Relaxed surfaces of MoB2 (P63/mmc)

Miller indices refer to the conventional cell with roughly a = 2.9 Å, c = 7.7 Å. A slab's termination, or an adsorbate's site, needn't be the most stable one. Unless it was free, the lattice is the bulk crystal's, which may come from another functional.

A (10-10) slab with NH3 added as an adsorbate (B48H3Mo24N), relaxed in r2SCAN with the first 36 atoms held:
76
Lattice="2.9225 7.7223 0 -8.7674 0 0 0 0 23.0164" pbc="T T F"
Mo -7.306 1.931 6.268
Mo -4.384 1.931 6.268
Mo -1.461 1.931 6.268
B -4.384 4.211 6.331
B -1.461 4.211 6.331
B 1.461 4.211 6.331
B -4.384 7.372 6.331
B -1.461 7.372 6.331
B 1.461 7.372 6.331
B -5.845 0.318 6.736
B -2.922 0.318 6.736
B 0 0.318 6.736
B -5.845 3.543 6.736
B -2.922 3.543 6.736
B 0 3.543 6.736
Mo -5.845 5.792 6.896
Mo -2.922 5.792 6.896
Mo 0 5.792 6.896
Mo -5.845 1.931 8.571
Mo -2.922 1.931 8.571
Mo 0 1.931 8.571
B -5.845 4.201 8.603
B -2.922 4.201 8.603
B 0 4.201 8.603
B -5.845 7.382 8.603
B -2.922 7.382 8.603
B 0 7.382 8.603
B -7.306 0.315 9.409
B -4.384 0.315 9.409
B -1.461 0.315 9.409
B -7.306 3.546 9.409
B -4.384 3.546 9.409
B -1.461 3.546 9.409
Mo -4.384 5.792 9.419
Mo -1.461 5.792 9.419
Mo 1.461 5.792 9.419
Mo -7.306 1.933 11.097
Mo -4.384 1.93 11.1
Mo -1.463 1.931 11.1
B -4.388 4.175 11.112
B -1.459 4.176 11.112
B 1.46 4.174 11.107
B -4.381 7.41 11.107
B -1.463 7.408 11.107
B 1.461 7.409 11.1
B -5.846 0.336 11.916
B -2.925 0.345 11.91
B 0.002 0.339 11.907
B -5.846 3.526 11.942
B -2.923 3.528 11.923
B 0.001 3.526 11.939
Mo -5.851 5.79 11.947
Mo -2.924 5.793 11.954
Mo 0.007 5.79 11.953
Mo -5.838 1.93 13.609
Mo -2.93 1.947 13.624
Mo -0.002 1.936 13.61
B -5.829 7.425 13.736
B -2.931 7.409 13.747
B -5.878 4.168 13.766
B -2.925 4.2 13.795
B 0.033 4.168 13.777
B -0.008 7.428 13.768
B -1.457 0.368 14.146
B -7.304 0.359 14.239
B -4.394 0.353 14.185
B -4.396 3.533 14.201
B -1.452 3.53 14.195
Mo 1.463 5.839 14.192
Mo -4.392 5.812 14.298
Mo -1.457 5.808 14.276
B -7.302 3.532 14.504
N -7.288 3.35 16.134
H -7.293 2.358 16.373
H -6.447 3.771 16.53
H 0.653 3.782 16.55
